Relaxed surfaces of SrN3Zr2 (P-3m1)

Miller indices refer to the conventional cell with roughly a = 3.3 Å, c = 8.5 Å. A slab's termination, or an adsorbate's site, needn't be the most stable one. Unless it was free, the lattice is the bulk crystal's, which may come from another functional.

A (01-12) slab (15 N, 5 Sr and 10 Zr atoms), relaxed in r2SCAN:
30
Lattice="3.3175 0 0 0 10.3276 0 0 0 25.3527" pbc="T T F"
Sr 0 10.236 7.695
N 1.659 2.082 7.79
Zr 0 3.463 8.006
N 1.659 5.178 8.008
N 1.659 8.23 8.065
Zr 0 6.772 8.155
N 0 3.584 10.09
Sr 1.659 1.521 10.297
Zr 1.659 5.096 10.32
N 0 6.74 10.274
Zr 1.659 8.447 10.36
N 0 9.897 10.398
N 1.659 5.206 12.505
Zr 0 6.726 12.616
Sr 0 3.197 12.676
N 1.659 8.361 12.676
Zr 0 9.995 12.737
N 1.659 1.188 12.848
Zr 1.659 1.298 15.033
N 0 6.825 14.955
Zr 1.659 8.275 14.993
Sr 1.659 4.873 15.055
N 0 9.981 15.079
N 0 2.811 15.263
Zr 0 9.95 17.197
N 1.659 1.216 17.345
Zr 0 2.932 17.346
N 1.659 8.491 17.288
N 1.659 4.313 17.563
Sr 0 6.486 17.658

A (01-12) slab with Sr2 beyond the crystal's formula (30 N, 12 Sr and 20 Zr atoms), relaxed in r2SCAN:
62
Lattice="3.3175 0 0 0 20.6551 0 0 0 27.74" pbc="T T F"
Sr 0 0.625 6.532
Sr 0 9.934 7.416
N 1.659 2.204 7.472
Zr 0 3.628 7.94
N 1.659 5.208 7.981
N 1.659 8.234 8.052
Zr 0 6.745 8.169
Sr 1.659 1.355 10.029
N 0 3.548 10.011
Sr 1.659 12.003 10.085
Zr 1.659 5.094 10.296
N 0 6.751 10.293
Zr 1.659 8.485 10.316
N 0 14.05 10.286
N 0 9.923 10.409
Zr 1.659 15.406 10.471
N 0 17.08 10.474
Zr 1.659 18.656 10.535
N 0 20.088 10.479
N 1.659 5.205 12.475
Sr 0 3.151 12.563
Zr 0 6.73 12.585
N 1.659 15.522 12.564
N 1.659 1.171 12.749
N 1.659 8.382 12.681
Zr 0 10.034 12.695
N 1.659 18.65 12.674
Zr 0 20.331 12.712
N 1.659 11.482 12.847
Sr 0 13.461 12.757
Zr 0 17.028 12.768
N 0 6.838 14.893
Zr 1.659 1.293 14.972
Sr 1.659 4.859 14.983
Zr 1.659 8.286 15.045
N 0 17.149 14.991
Zr 1.659 18.644 15.028
N 0 9.938 15.059
N 0 20.325 15.066
N 0 2.798 15.176
Zr 1.659 11.59 15.155
Sr 1.659 15.169 15.177
N 0 13.116 15.265
Zr 0 20.32 17.205
N 1.659 1.241 17.266
Zr 0 2.914 17.269
N 1.659 8.397 17.331
N 1.659 18.888 17.261
Zr 0 9.835 17.424
N 1.659 11.57 17.447
Zr 0 13.226 17.444
N 1.659 4.27 17.454
Sr 0 6.317 17.655
N 1.659 14.773 17.729
Sr 0 16.965 17.711
Zr 1.659 11.575 19.571
N 0 10.086 19.688
N 0 13.112 19.759
Zr 1.659 14.692 19.8
Sr 1.659 8.386 20.324
N 0 16.116 20.268
Sr 1.659 17.695 21.208

A (01-12) slab with NSr beyond the crystal's formula (28 N, 10 Sr and 18 Zr atoms), relaxed in r2SCAN:
56
Lattice="3.3175 0 0 0 20.6551 0 0 0 25.3527" pbc="T T F"
Sr 0 9.781 7.404
Sr 0 0.021 7.608
N 1.659 2.052 7.853
Zr 0 3.446 8.095
N 1.659 5.077 8.095
N 1.659 8.088 8.082
N 1.659 15.954 8.109
Zr 0 17.185 8.128
Zr 0 6.613 8.239
N 1.659 18.834 8.176
Sr 1.659 11.884 10.024
Zr 1.659 15.27 10.084
N 0 3.546 10.194
N 0 13.949 10.16
Zr 1.659 8.403 10.343
N 0 17.194 10.271
Zr 1.659 18.886 10.292
Sr 1.659 1.561 10.359
Zr 1.659 5.062 10.415
N 0 6.695 10.375
N 0 9.839 10.355
N 0 20.266 10.544
N 1.659 15.617 12.413
Zr 0 17.009 12.536
Sr 0 13.519 12.588
N 1.659 5.205 12.669
Zr 0 6.688 12.7
N 1.659 8.361 12.676
Zr 0 10.034 12.652
N 1.659 11.517 12.684
N 1.659 18.688 12.676
Sr 0 3.202 12.765
Zr 0 20.368 12.817
N 1.659 1.104 12.94
N 0 17.111 14.809
Zr 1.659 11.659 14.938
N 0 6.883 14.998
Zr 1.659 8.319 15.01
N 0 10.026 14.978
Sr 1.659 15.161 14.993
Zr 1.659 18.491 15.061
N 0 20.183 15.082
N 0 2.773 15.193
N 0 13.176 15.159
Zr 1.659 1.452 15.268
Sr 1.659 4.837 15.329
Zr 0 10.109 17.114
N 1.659 0.767 17.244
N 1.659 18.543 17.177
Zr 0 20.192 17.225
N 1.659 8.634 17.27
N 1.659 11.644 17.258
Zr 0 13.275 17.258
N 1.659 14.67 17.5
Sr 0 16.701 17.745
Sr 0 6.941 17.949

A (01-12) slab with N4Zr2 beyond the crystal's formula (28 N, 8 Sr and 18 Zr atoms), relaxed in r2SCAN:
54
Lattice="3.3175 0 0 0 20.6551 0 0 0 25.3527" pbc="T T F"
Sr 0 0.017 7.649
N 1.659 2.097 7.841
Zr 0 3.487 8.063
N 1.659 5.118 8.083
N 1.659 15.923 8.115
Zr 0 6.795 8.166
N 1.659 8.053 8.226
Zr 0 17.175 8.15
N 1.659 18.815 8.182
Sr 1.659 11.799 9.878
N 0 13.863 10.121
Zr 1.659 15.223 10.075
N 0 3.593 10.17
N 0 6.756 10.336
Zr 1.659 8.458 10.276
N 0 17.162 10.278
Zr 1.659 18.885 10.313
Sr 1.659 1.588 10.356
Zr 1.659 5.092 10.353
N 0 9.895 10.491
N 0 20.277 10.529
N 1.659 15.583 12.403
Zr 0 16.991 12.533
N 1.659 5.238 12.591
Sr 0 13.482 12.575
Zr 0 6.69 12.701
N 1.659 8.361 12.676
Zr 0 10.031 12.651
N 1.659 18.688 12.676
Sr 0 3.24 12.777
N 1.659 11.483 12.762
Zr 0 20.386 12.819
N 1.659 1.138 12.95
N 0 17.099 14.824
N 0 6.827 14.862
N 0 9.966 15.017
Zr 1.659 11.629 14.999
Sr 1.659 15.133 14.996
Zr 1.659 18.492 15.039
Zr 1.659 8.264 15.077
N 0 20.215 15.075
N 0 2.858 15.232
N 0 13.128 15.183
Zr 1.659 1.498 15.278
Sr 1.659 4.923 15.475
N 1.659 8.668 17.126
N 1.659 0.798 17.238
Zr 0 9.926 17.186
N 1.659 18.561 17.171
Zr 0 20.202 17.202
N 1.659 11.603 17.269
Zr 0 13.234 17.29
N 1.659 14.625 17.512
Sr 0 16.705 17.704
